Relaxed structures from a DFT study of Be on Si's site in SiO2 (P3221)

They can include metastable forms and reference structures, such as a clean host or a free molecule. Learned potentials proposed many of the starting structures, and made any amorphous part.

A periodic cell (BeO96Si47), relaxed in HSE06:
144
Lattice="-12.4556 4.3147 0 -2.4911 -12.9442 0 7.4733 4.3147 10.9336" pbc="T T T"
Si -8.749 -6.41 0.043
Si -6.17 -2.048 0.011
Si -3.727 -6.398 0.057
O -2.639 -10.756 0.273
O -7.282 -6.264 0.703
O -2.274 -6.206 0.716
O -9.647 -1.845 0.661
O -4.731 -1.745 0.666
O -7.259 2.593 0.674
O -5.045 -10.079 0.789
O -12.243 2.54 0.799
O -12.442 -6.407 0.985
O -2.27 -2.591 1.021
O -9.724 1.867 1.031
O -12.179 -2.403 1.063
O -4.857 1.719 1.062
O -9.796 -6.807 1.181
O -4.775 -6.848 1.188
O -7.183 -2.506 1.181
Si -3.778 -10.62 1.58
Si -1.12 -6.474 1.811
Si -8.64 -2.288 1.838
Si -3.643 -2.204 1.762
Si -11.086 2.101 1.837
Si -6.242 2.077 1.805
Si -11.217 -6.634 1.941
Si -6.214 -6.577 1.865
O -1.581 0.905 2.286
O -9.148 -3.642 2.539
O -6.776 0.741 2.522
O -4.172 -3.494 2.558
O -11.476 0.716 2.56
O -3.253 -9.603 2.659
O -6.635 -7.884 2.708
O -1.419 -7.785 2.68
O -11.396 -7.988 2.82
O -6.087 -5.304 2.847
O -1.042 -5.222 2.816
O -3.381 -0.971 2.77
O -6.026 3.227 2.91
O -11.077 -5.386 2.975
O -8.57 -1.125 2.954
O 1.555 -1.079 2.967
Si -2.461 0.149 3.459
Si -2.453 -8.577 3.604
Si -5.112 -4.274 3.609
Si -0.059 -4.233 3.615
Si -7.64 -8.64 3.72
Si -10.107 -4.314 3.656
Si -7.643 -0.012 3.651
Si -9.968 4.262 3.794
O -3.545 -7.588 4.247
O -3.434 1.176 4.24
O -0.961 -3.078 4.275
O -8.617 -7.571 4.419
O -11.004 -3.179 4.37
O -6.033 -3.226 4.404
O -8.586 1.035 4.425
O 1.503 1.049 4.441
O -1.468 -0.528 4.534
O -4.157 -5.059 4.641
O -6.646 -0.693 4.718
O -1.661 -9.367 4.751
O -9.181 -5.016 4.776
O 0.762 -5 4.769
O -4.305 3.546 4.871
O -9.147 3.517 4.975
Si -1.115 -1.884 5.343
Si -3.693 -6.422 5.354
Si -8.704 -6.371 5.495
Si 1.277 -6.347 5.484
Si -6.186 -2.037 5.475
Si -3.737 2.171 5.486
Si 1.306 2.237 5.505
Si -8.711 2.108 5.619
O -2.26 -6.195 6.046
O -7.254 -6.103 6.133
O 0.264 -1.656 6.145
O -9.771 -1.747 6.218
O -4.793 -1.721 6.203
O -2.349 2.469 6.242
O 2.693 2.537 6.266
O -2.261 -2.286 6.392
O -7.319 2.213 6.424
O -4.767 -6.891 6.451
O 0.218 -6.811 6.61
O -7.283 -2.477 6.569
O -4.799 1.552 6.557
O 0.187 1.804 6.577
O 2.625 -2.684 6.672
O -7.254 6.149 6.655
Si -6.149 -6.568 7.211
Si -1.252 -6.595 7.233
Si -3.642 -2.221 7.217
Si -8.697 -2.281 7.292
Si 1.214 -2.245 7.309
Si -1.222 2.041 7.312
Si -6.126 1.851 7.444
Si 3.775 2.069 7.362
O -3.995 -3.682 7.792
O -4.148 5.014 7.918
O -1.691 -7.967 7.956
O 3.279 -7.979 7.953
O 0.568 -3.559 7.966
O -1.639 0.662 8.028
O 3.314 0.69 8.059
O -5.937 -5.402 8.289
O -1.26 -5.401 8.316
O -3.496 -1.15 8.418
O 1.431 -1.115 8.437
O -6.537 0.554 8.378
O -5.895 3.111 8.423
O -1.091 3.209 8.412
O 3.883 -5.488 8.474
O 3.896 3.216 8.493
Si -4.999 -4.251 8.949
Si 2.407 -8.645 9.135
Si -0.349 -4.305 9.057
Si -2.586 -0.035 9.132
Si -4.995 4.288 9.07
Si -0.131 4.307 9.094
Si 2.362 -0.016 9.153
Si 4.736 -4.414 9.27
O -5.861 -3.072 9.54
O -1.259 -3.232 9.828
O -3.547 1.074 9.805
O -5.927 5.366 9.821
O -1.037 5.436 9.784
O 1.56 -7.504 9.892
O 3.813 -3.254 9.868
O 1.418 1.079 9.858
O 0.59 -5.057 10.123
O -4.109 -4.966 10.103
O -3.987 3.645 10.148
O 0.794 3.606 10.213
O 5.877 3.583 10.194
O -1.667 -0.693 10.28
O 3.289 -0.72 10.275
O 5.393 -5.185 10.692
Be -5.921 -2.316 10.817
Si 1.153 -6.33 10.906
Si 6.335 2.217 10.919
Si -3.6 2.271 10.887
Si -1.181 6.636 10.851

A periodic cell (BeO96Si47, charge -1, net moment 1 μB), relaxed in HSE06:
144
Lattice="-12.4556 4.3147 0 -2.4911 -12.9442 0 7.4733 4.3147 10.9336" pbc="T T T"
Si -6.227 -10.666 0
Si -8.681 -6.382 0.043
Si -3.691 -6.387 0.015
Si -6.174 -2.05 0.005
O -12.172 -6.19 0.693
O -7.202 -6.149 0.661
O -2.252 -6.135 0.694
O -9.706 -1.823 0.688
O -4.746 -1.779 0.696
O -12.241 2.521 0.745
O -7.259 2.553 0.694
O -4.871 -10.29 0.762
O -2.356 -10.993 0.863
O -2.268 -2.562 1.075
O -12.201 -2.496 1.11
O -7.224 -2.511 1.139
O -9.733 1.82 1.078
O -4.807 1.755 1.085
O -9.654 -6.818 1.235
O -4.731 -6.84 1.162
Si -3.689 -10.789 1.736
Si -11.168 -6.575 1.812
Si -6.173 -6.571 1.826
Si -1.169 -6.561 1.812
Si -8.662 -2.274 1.83
Si -3.667 -2.244 1.801
Si -11.13 2.077 1.825
Si -6.21 2.065 1.809
O -1.631 0.761 2.449
O -9.144 -3.632 2.538
O -4.17 -3.581 2.539
O -11.574 0.7 2.537
O -6.713 0.709 2.519
O -11.54 -7.95 2.615
O -6.663 -7.91 2.574
O -1.617 -7.896 2.577
O -3.513 -9.698 2.911
O -6.057 -5.378 2.908
O -1.041 -5.367 2.893
O -8.55 -1.112 2.945
O -3.482 -1.063 2.88
O 1.478 -1.092 2.947
O -6.031 3.208 2.931
O -11.034 -5.422 2.971
Si -2.578 -8.62 3.64
Si -5.109 -4.299 3.636
Si -0.086 -4.301 3.627
Si -7.615 -0.005 3.645
Si -2.542 0.048 3.574
Si -7.604 -8.636 3.664
Si -10.086 -4.336 3.651
Si -10.031 4.312 3.673
O -3.545 -7.533 4.333
O -1.013 -3.183 4.321
O -3.502 1.111 4.315
O -8.553 -7.563 4.394
O -10.99 -3.214 4.381
O -6.043 -3.209 4.362
O -8.557 1.077 4.373
O 1.46 1.088 4.372
O -4.17 -5.017 4.731
O -6.651 -0.689 4.741
O -1.595 -0.651 4.678
O -1.675 -9.331 4.772
O -9.131 -5.018 4.763
O 0.814 -5.018 4.757
O -9.154 3.59 4.828
O -4.19 3.592 4.779
Si -3.684 -6.376 5.443
Si -1.165 -2.014 5.422
Si -8.666 -6.378 5.482
Si 1.309 -6.368 5.484
Si -6.177 -2.046 5.473
Si -8.686 2.212 5.513
Si -3.696 2.223 5.468
Si 1.299 2.248 5.474
O -2.254 -6.119 6.136
O -7.235 -6.124 6.169
O -9.744 -1.765 6.217
O -4.761 -1.773 6.178
O 0.239 -1.756 6.169
O -2.293 2.49 6.21
O 2.707 2.516 6.211
O -7.272 2.421 6.251
O -2.262 -2.463 6.504
O -4.745 -6.853 6.552
O 0.228 -6.822 6.595
O 2.687 -2.576 6.61
O -7.262 -2.498 6.568
O -4.776 1.713 6.556
O 0.214 1.786 6.577
O -7.245 6.13 6.61
Si -6.153 -6.566 7.284
Si -1.209 -6.569 7.275
Si -3.672 -2.274 7.267
Si 1.272 -2.252 7.302
Si -8.661 -2.249 7.318
Si -6.163 1.984 7.34
Si -1.198 2.04 7.306
Si 3.788 2.068 7.318
O -4.094 -3.683 7.899
O -1.68 -7.937 7.983
O 3.301 -7.945 7.984
O 0.733 -3.592 8.006
O -1.65 0.676 8.029
O 3.324 0.702 8.036
O -4.139 5 7.976
O -6.61 0.65 8.127
O -6.003 -5.418 8.382
O -1.12 -5.404 8.384
O 3.921 -5.426 8.448
O -3.511 -1.13 8.393
O 1.441 -1.092 8.408
O -5.99 3.19 8.399
O -1.057 3.211 8.406
O 3.91 3.231 8.427
Si 2.385 -8.623 9.121
Si -0.204 -4.3 9.111
Si -5.104 -4.239 9.07
Si -2.605 -0.031 9.129
Si 2.374 -0.001 9.134
Si -5.059 4.304 9.097
Si -0.123 4.32 9.106
Si -7.608 -0.038 9.215
O -5.995 -3.107 9.658
O 1.471 -7.509 9.836
O -1.137 -3.211 9.834
O 3.866 -3.208 9.811
O -3.549 1.091 9.8
O 1.427 1.101 9.83
O -5.996 5.404 9.81
O -1.051 5.424 9.809
O -4.154 -4.985 10.171
O 0.724 -5.013 10.215
O -4.119 3.617 10.212
O 0.811 3.621 10.223
O 5.801 3.6 10.223
O -1.679 -0.695 10.269
O 3.29 -0.696 10.264
O -6.728 -0.668 10.42
Be -6.012 -2.094 10.836
Si -3.661 2.244 10.919
Si 6.297 2.243 10.925
Si -1.201 6.617 10.892

A periodic cell (BeO96Si47, charge -2), relaxed in HSE06:
144
Lattice="-12.4556 4.3147 0 -2.4911 -12.9442 0 7.4733 4.3147 10.9336" pbc="T T T"
Si -6.123 -10.68 0.031
Si -8.67 -6.389 0.043
Be -13.621 -6.321 0.005
Si -6.18 -2.05 0.004
O -12.128 -6.096 0.596
O -4.724 -10.431 0.741
O -7.207 -6.105 0.678
O -2.262 -6.116 0.688
O -9.737 -1.807 0.696
O -4.761 -1.797 0.72
O -12.225 2.489 0.716
O -7.237 2.546 0.692
O -4.733 -6.854 1.107
O -12.218 -2.513 1.127
O -7.249 -2.525 1.113
O -2.266 -2.517 1.107
O -9.717 1.816 1.116
O -4.749 1.804 1.111
O -2.155 -11.153 1.191
O -9.658 -6.833 1.218
Si -11.195 -6.546 1.744
Si -3.554 -10.898 1.798
Si -6.155 -6.576 1.803
Si -1.2 -6.583 1.807
Si -8.675 -2.263 1.818
Si -3.677 -2.249 1.828
Si -11.138 2.072 1.826
Si -6.172 2.076 1.804
O -11.614 -7.92 2.534
O -6.66 -7.923 2.527
O -9.149 -3.618 2.536
O -4.152 -3.612 2.542
O -11.596 0.695 2.536
O -6.669 0.711 2.506
O -1.676 0.709 2.536
O -1.681 -7.901 2.574
O -6.018 -5.416 2.919
O -1.056 -5.387 2.894
O -8.533 -1.091 2.919
O -3.542 -1.094 2.939
O 1.439 -1.1 2.949
O -6.03 3.215 2.939
O -3.577 -9.733 2.966
O -11.023 -5.435 2.952
Si -2.621 -8.65 3.644
Si -7.579 -8.631 3.645
Si -10.089 -4.345 3.636
Si -5.09 -4.321 3.647
Si -0.104 -4.318 3.624
Si -7.586 0.004 3.628
Si -2.592 0.016 3.635
Si -10.069 4.34 3.617
O -1.029 -3.209 4.337
O -8.507 -7.547 4.387
O -3.546 -7.546 4.384
O -11.001 -3.232 4.369
O -6.038 -3.229 4.351
O -8.521 1.092 4.355
O -3.553 1.079 4.376
O 1.442 1.081 4.388
O -9.121 -5.015 4.747
O 0.808 -5.034 4.745
O -6.635 -0.705 4.716
O -9.141 3.619 4.739
O -4.14 3.61 4.744
O -1.671 -9.326 4.771
O -4.16 -5.023 4.758
O -1.678 -0.702 4.762
Si -8.649 -6.368 5.476
Si -3.684 -6.383 5.484
Si 1.308 -6.384 5.471
Si -6.176 -2.061 5.462
Si -1.204 -2.067 5.465
Si -3.686 2.248 5.474
Si -8.671 2.264 5.457
Si 1.298 2.255 5.472
O -7.235 -6.101 6.192
O -2.264 -6.103 6.196
O -9.745 -1.778 6.192
O -4.757 -1.803 6.166
O 0.2 -1.795 6.206
O -7.259 2.528 6.181
O -2.274 2.502 6.208
O 2.713 2.524 6.2
O -2.286 -2.565 6.544
O -7.27 -2.506 6.548
O -4.756 -6.839 6.594
O 0.224 -6.843 6.577
O 2.694 -2.516 6.551
O -4.774 1.811 6.576
O 0.227 1.803 6.596
O -7.241 6.13 6.587
Si -6.167 -6.551 7.324
Si -1.186 -6.566 7.3
Si -3.699 -2.296 7.289
Si -8.658 -2.22 7.317
Si 1.297 -2.249 7.297
Si -6.198 2.037 7.301
Si -1.191 2.054 7.315
Si 3.797 2.077 7.303
O -1.668 -7.928 8.012
O 3.301 -7.919 7.985
O -4.169 -3.66 7.973
O 0.819 -3.6 8.026
O -6.672 0.68 7.984
O -1.645 0.696 8.043
O 3.334 0.712 8.026
O -4.172 5.007 7.994
O -6.031 -5.424 8.439
O -1.025 -5.417 8.416
O 3.915 -5.375 8.402
O -3.508 -1.106 8.355
O 1.457 -1.078 8.396
O -6.051 3.215 8.4
O -1.055 3.23 8.414
O 3.929 3.239 8.41
Si 2.393 -8.609 9.117
Si -0.101 -4.314 9.143
Si -2.611 -0.03 9.126
Si 2.384 0.014 9.127
Si -5.103 4.305 9.106
Si -0.124 4.334 9.126
Si -5.179 -4.212 9.155
Si -7.553 -0.017 9.191
O 3.892 -3.137 9.718
O 1.45 -7.524 9.838
O -6.1 -3.124 9.755
O -3.542 1.092 9.807
O 1.431 1.125 9.805
O -6.039 5.401 9.825
O -1.055 5.438 9.826
O -1.056 -3.235 9.856
O -4.178 -4.975 10.214
O 0.844 -5.008 10.245
O -1.675 -0.72 10.241
O -4.167 3.601 10.215
O 0.807 3.633 10.244
O 5.803 3.605 10.216
O 3.284 -0.662 10.275
O -6.704 -0.604 10.342
Si 3.793 -2.07 10.902
Si -3.692 2.234 10.926
Si 6.29 2.255 10.932
Si -1.2 6.63 10.917

A periodic cell (BeO96Si47), relaxed in DD-r2SCAN (41.7% exact exchange):
144
Lattice="-12.2604 4.2471 0 -2.4521 -12.7414 0 7.3562 4.2471 10.7833" pbc="T T T"
Si -8.574 -6.272 0.044
Si -6.045 -1.986 0.011
Si -3.634 -6.272 0.055
O -2.524 -10.572 0.326
O -7.088 -6.15 0.632
O -9.429 -1.798 0.622
O -4.594 -1.715 0.621
O -7.075 2.545 0.628
O -4.9 -9.898 0.724
O -2.169 -6.083 0.658
O -11.978 2.513 0.74
O -12.131 -6.258 0.902
O -2.164 -2.549 1.052
O -11.916 -2.358 1.095
O -4.709 1.707 1.108
O -9.499 1.835 1.076
O -9.54 -6.697 1.228
O -4.628 -6.737 1.212
O -7.011 -2.465 1.198
Si -3.702 -10.477 1.565
Si -3.559 -2.198 1.74
Si -6.086 -6.499 1.829
Si -1.074 -6.4 1.784
Si -8.474 -2.27 1.815
Si -10.889 2.043 1.817
Si -6.119 2.022 1.792
Si -10.987 -6.548 1.917
O -1.585 0.841 2.207
O -9.015 -3.621 2.469
O -4.118 -3.5 2.467
O -11.328 0.656 2.475
O -6.672 0.681 2.454
O -6.551 -7.818 2.603
O -1.422 -7.737 2.563
O -3.239 -9.526 2.715
O -11.237 -7.922 2.718
O -1.042 -5.211 2.847
O -3.347 -1.009 2.79
O -6.01 -5.275 2.856
O -5.968 3.134 2.929
O -10.891 -5.359 3.004
O -8.44 -1.149 2.959
O 1.506 -1.114 2.98
Si -2.441 0.144 3.412
Si -2.429 -8.444 3.561
Si -9.95 -4.24 3.619
Si -5.051 -4.207 3.556
Si -0.074 -4.173 3.573
Si -7.536 -0.007 3.609
Si -7.536 -8.502 3.666
Si -9.825 4.193 3.742
O -3.398 1.197 4.148
O -3.486 -7.407 4.152
O -0.962 -2.996 4.181
O -8.48 -7.394 4.319
O -10.844 -3.088 4.279
O -5.957 -3.116 4.283
O -8.468 1.072 4.323
O 1.478 1.086 4.33
O -1.454 -0.476 4.509
O -4.109 -4.923 4.631
O -1.63 -9.158 4.738
O 0.758 -4.869 4.748
O -6.563 -0.628 4.716
O -9.023 -4.873 4.764
O -4.238 3.536 4.834
O -9.01 3.51 4.948
Si -3.597 -6.282 5.285
Si -1.068 -1.833 5.272
Si -8.524 -6.235 5.425
Si 1.29 -6.218 5.415
Si -6.065 -1.982 5.401
Si -3.646 2.167 5.408
Si 1.326 2.234 5.428
Si -8.548 2.101 5.544
O -2.149 -6.077 5.922
O -7.058 -6.003 6.01
O 0.331 -1.635 6.018
O -9.547 -1.718 6.099
O -4.652 -1.702 6.076
O -2.238 2.44 6.108
O 2.733 2.498 6.134
O -7.141 2.181 6.295
O -4.605 -6.778 6.415
O -2.152 -2.251 6.361
O -7.102 -2.456 6.519
O -4.654 1.538 6.504
O 0.261 1.781 6.529
O 0.279 -6.692 6.565
O 2.647 -2.644 6.624
O -7.06 6.058 6.605
Si -6.008 -6.483 7.118
Si -1.202 -6.503 7.136
Si -3.552 -2.199 7.127
Si -8.526 -2.27 7.197
Si 1.221 -2.23 7.209
Si -1.165 1.994 7.208
Si -5.997 1.807 7.349
Si 3.758 2.014 7.26
O -3.925 -3.652 7.677
O -1.673 -7.872 7.812
O 3.218 -7.891 7.819
O 0.551 -3.538 7.823
O -4.073 4.899 7.778
O -1.612 0.617 7.879
O 3.263 0.64 7.91
O -5.846 -5.348 8.22
O -1.258 -5.347 8.241
O -6.427 0.511 8.245
O -3.454 -1.149 8.334
O -5.808 3.042 8.348
O -1.079 3.125 8.335
O 3.82 -5.444 8.396
O 1.389 -1.124 8.351
O 3.827 3.127 8.411
Si -4.927 -4.178 8.836
Si -0.368 -4.222 8.936
Si -4.926 4.238 8.948
Si 2.346 -8.5 9.015
Si -2.554 -0.018 9.007
Si 2.312 -0.01 9.023
Si -0.14 4.249 8.971
Si 4.663 -4.354 9.154
O -5.783 -2.983 9.37
O -3.489 1.125 9.628
O -5.849 5.348 9.634
O -1.038 5.396 9.612
O 1.495 -7.338 9.705
O 3.761 -3.173 9.71
O -1.262 -3.117 9.651
O 1.388 1.112 9.681
O 0.546 -4.919 10.041
O -4.06 -4.839 10.023
O 0.778 3.603 10.114
O 5.761 3.586 10.109
O -3.941 3.653 10.062
O 3.225 -0.671 10.164
O -1.657 -0.626 10.184
O 5.31 -5.073 10.581
Be -5.781 -2.244 10.65
Si -3.51 2.277 10.742
Si -1.136 6.555 10.712
Si 1.149 -6.195 10.759
Si 6.263 2.22 10.768

A periodic cell (BeO96Si47, charge -2), relaxed in DD-r2SCAN (41.7% exact exchange):
144
Lattice="-12.2604 4.2471 0 -2.4521 -12.7414 0 7.3562 4.2471 10.7833" pbc="T T T"
Si -6.012 -10.494 0.027
Si -8.527 -6.27 0.04
Be -13.394 -6.198 0.003
Si -6.068 -1.997 0.001
O -11.888 -5.995 0.538
O -7.056 -6.016 0.635
O -2.181 -6.013 0.642
O -9.536 -1.777 0.645
O -7.077 2.514 0.64
O -4.597 -10.278 0.687
O -4.637 -1.765 0.667
O -11.982 2.445 0.663
O -4.616 -6.752 1.12
O -11.98 -2.472 1.144
O -7.086 -2.488 1.133
O -2.18 -2.485 1.127
O -9.513 1.782 1.138
O -4.628 1.772 1.131
O -2.064 -10.99 1.214
O -9.472 -6.728 1.23
Si -11.013 -6.463 1.711
Si -3.477 -10.757 1.77
Si -6.047 -6.503 1.775
Si -1.168 -6.504 1.779
Si -8.526 -2.253 1.789
Si -3.605 -2.239 1.798
Si -10.947 2.013 1.799
Si -6.065 2.021 1.775
O -6.591 0.656 2.425
O -6.574 -7.85 2.452
O -11.46 -7.836 2.453
O -1.678 -7.82 2.501
O -9.029 -3.609 2.456
O -4.113 -3.6 2.462
O -11.432 0.639 2.465
O -1.66 0.648 2.46
O -10.888 -5.385 2.936
O -5.949 -5.379 2.914
O -1.063 -5.345 2.892
O -8.424 -1.12 2.916
O -3.509 -1.118 2.931
O 1.394 -1.125 2.944
O -5.963 3.121 2.935
O -3.541 -9.627 2.952
Si -7.488 -8.499 3.593
Si -2.608 -8.518 3.592
Si -9.964 -4.277 3.578
Si -5.038 -4.257 3.59
Si -0.129 -4.25 3.574
Si -7.495 0.002 3.572
Si -2.575 0.014 3.581
Si -9.938 4.271 3.564
O -5.972 -3.141 4.245
O -1.042 -3.116 4.231
O -8.398 -7.387 4.283
O -3.524 -7.394 4.285
O -10.855 -3.134 4.261
O -8.415 1.113 4.251
O -3.522 1.107 4.265
O 1.392 1.1 4.294
O -1.672 -9.142 4.742
O -9.015 -4.898 4.715
O -4.115 -4.903 4.725
O 0.769 -4.909 4.726
O -6.551 -0.651 4.685
O -1.682 -0.65 4.739
O -9.013 3.605 4.705
O -4.102 3.594 4.721
Si -3.614 -6.261 5.405
Si 1.301 -6.261 5.395
Si -8.502 -6.245 5.397
Si -6.067 -2.009 5.38
Si -1.176 -2.016 5.388
Si -8.52 2.249 5.378
Si -3.614 2.231 5.396
Si 1.292 2.242 5.399
O -4.634 -1.782 6.036
O -7.074 -5.997 6.064
O -2.18 -6.011 6.067
O 0.244 -1.769 6.077
O -9.543 -1.75 6.07
O -7.094 2.477 6.056
O -2.187 2.46 6.078
O 2.723 2.489 6.072
O -4.634 -6.726 6.543
O 0.27 -6.744 6.523
O -7.107 -2.471 6.491
O -2.203 -2.537 6.492
O 2.7 -2.476 6.496
O -4.646 1.768 6.523
O -7.077 6.028 6.535
O 0.277 1.776 6.551
Si -6.061 -6.464 7.222
Si -1.154 -6.491 7.196
Si -3.63 -2.287 7.186
Si -8.507 -2.212 7.217
Si 1.287 -2.239 7.194
Si -6.083 1.972 7.2
Si -1.159 1.998 7.214
Si 3.752 2.018 7.2
O 3.228 -7.84 7.837
O -4.135 -3.642 7.834
O -6.583 0.619 7.844
O -4.13 4.893 7.842
O -1.667 -7.851 7.86
O 0.782 -3.591 7.874
O -1.641 0.641 7.893
O 3.255 0.654 7.869
O -1.034 -5.379 8.338
O 3.831 -5.337 8.33
O -3.48 -1.13 8.273
O 1.401 -1.104 8.317
O -5.976 3.121 8.317
O -1.071 3.14 8.336
O 3.844 3.142 8.333
O -5.973 -5.373 8.361
Si 2.329 -8.478 8.991
Si -0.126 -4.251 9.017
Si -5.134 -4.142 9.03
Si -2.598 -0.032 9
Si 2.319 0.009 8.997
Si -5.049 4.238 8.976
Si -0.151 4.265 8.998
Si -7.456 -0.022 9.07
O 3.813 -3.058 9.552
O -6.044 -3.033 9.578
O -3.511 1.115 9.632
O 1.387 1.143 9.634
O -5.973 5.355 9.647
O -1.062 5.396 9.65
O 1.4 -7.369 9.661
O -1.067 -3.15 9.683
O -4.148 -4.854 10.116
O 0.812 -4.89 10.141
O -1.668 -0.668 10.135
O -4.12 3.589 10.107
O 0.771 3.614 10.136
O 5.69 3.59 10.116
O 3.214 -0.62 10.16
O -6.619 -0.549 10.246
Si 3.748 -2.019 10.749
Si -3.62 2.223 10.772
Si 6.207 2.239 10.779
Si -1.17 6.55 10.766

A periodic cell (BeO96Si47), relaxed in r2SCAN:
144
Lattice="-12.2978 4.2601 0 -2.4596 -12.7802 0 7.3787 4.2601 10.8319" pbc="T T T"
Si -8.582 -6.272 0.04
Si -6.057 -1.983 0.011
Si -3.634 -6.283 0.052
O -2.508 -10.635 0.37
O -7.067 -6.144 0.599
O -2.14 -6.095 0.625
O -9.436 -1.784 0.609
O -4.581 -1.719 0.604
O -7.075 2.554 0.616
O -4.897 -9.917 0.712
O -11.984 2.545 0.706
O -12.091 -6.215 0.837
O -2.137 -2.562 1.086
O -11.923 -2.39 1.138
O -4.698 1.697 1.134
O -9.505 1.817 1.114
O -4.607 -6.76 1.244
O -7.011 -2.479 1.222
O -9.509 -6.736 1.262
Si -3.722 -10.526 1.593
Si -6.095 -6.528 1.832
Si -1.076 -6.446 1.792
Si -8.497 -2.283 1.825
Si -3.564 -2.225 1.751
Si -10.927 2.036 1.821
Si -6.133 2.01 1.804
Si -10.995 -6.572 1.904
O -1.607 0.802 2.204
O -4.129 -3.561 2.447
O -6.69 0.642 2.445
O -1.454 -7.816 2.534
O -9.048 -3.659 2.457
O -11.399 0.629 2.45
O -6.58 -7.876 2.573
O -11.299 -7.978 2.662
O -3.306 -9.59 2.795
O -3.392 -1.046 2.843
O -6.052 -5.317 2.901
O -1.078 -5.27 2.894
O -10.926 -5.412 3.047
O -8.488 -1.172 3.001
O 1.473 -1.14 3.016
O -6.011 3.116 2.972
Si -2.471 0.129 3.44
Si -2.465 -8.47 3.588
Si -9.984 -4.26 3.638
Si -5.079 -4.221 3.573
Si -0.098 -4.197 3.587
Si -7.572 -0.007 3.63
Si -7.568 -8.529 3.675
Si -9.874 4.212 3.738
O -3.518 -7.395 4.156
O -1.002 -3.007 4.185
O -3.439 1.21 4.153
O -8.522 -7.399 4.313
O -10.904 -3.093 4.277
O -5.996 -3.092 4.261
O -8.517 1.105 4.31
O 1.462 1.121 4.306
O -1.47 -0.464 4.561
O -4.135 -4.897 4.694
O -1.646 -9.149 4.793
O -9.039 -4.856 4.81
O 0.765 -4.859 4.781
O -6.597 -0.596 4.777
O -4.243 3.579 4.87
O -9.038 3.563 4.971
Si -3.6 -6.277 5.323
Si -1.07 -1.846 5.305
Si -8.536 -6.246 5.449
Si 1.302 -6.232 5.434
Si -6.076 -1.979 5.424
Si -3.645 2.19 5.433
Si 1.339 2.253 5.447
Si -8.564 2.135 5.554
O -2.123 -6.071 5.932
O -7.046 -6.023 6.018
O 0.361 -1.647 6.021
O -9.543 -1.72 6.093
O -4.636 -1.704 6.079
O -2.205 2.461 6.104
O 2.775 2.516 6.128
O -7.129 2.217 6.281
O -2.128 -2.283 6.434
O -4.582 -6.805 6.484
O 0.308 -6.716 6.617
O -7.093 -2.49 6.567
O -4.635 1.549 6.561
O 0.298 1.766 6.58
O 2.692 -2.647 6.67
O -7.052 6.064 6.653
Si -6.016 -6.516 7.162
Si -1.195 -6.524 7.171
Si -8.543 -2.295 7.221
Si -3.56 -2.22 7.17
Si 1.237 -2.249 7.239
Si -1.155 1.987 7.238
Si 3.777 2.009 7.286
Si -6.012 1.819 7.377
O -3.945 -3.692 7.706
O -1.68 -7.916 7.828
O -9.077 -3.685 7.83
O 0.571 -3.586 7.835
O -4.08 4.878 7.801
O -1.622 0.592 7.893
O 3.265 0.614 7.917
O -5.894 -5.384 8.292
O -1.275 -5.375 8.304
O -6.454 0.495 8.255
O 3.806 -5.481 8.444
O -3.492 -1.164 8.395
O 1.366 -1.144 8.408
O -5.861 3.049 8.412
O -1.094 3.116 8.391
O 3.815 3.119 8.464
Si -4.962 -4.191 8.888
Si -0.372 -4.227 8.976
Si -2.577 -0.013 9.05
Si -4.96 4.258 8.996
Si -0.148 4.264 9.012
Si 2.331 -8.521 9.051
Si 2.307 -0.01 9.059
Si 4.663 -4.371 9.186
O -5.824 -2.972 9.396
O -5.896 5.4 9.645
O -1.067 5.424 9.638
O 1.462 -7.333 9.708
O 3.749 -3.175 9.735
O -1.276 -3.088 9.659
O 1.37 1.131 9.703
O -3.521 1.156 9.65
O 0.537 -4.893 10.126
O -4.086 -4.832 10.103
O -3.981 3.695 10.149
O 3.236 -0.649 10.221
O 0.784 3.644 10.18
O 5.757 3.638 10.183
O -1.672 -0.593 10.257
O 5.346 -5.062 10.64
Be -5.774 -2.203 10.675
Si 1.15 -6.201 10.808
Si 6.284 2.25 10.814
Si -3.521 2.295 10.8
Si -1.14 6.577 10.769
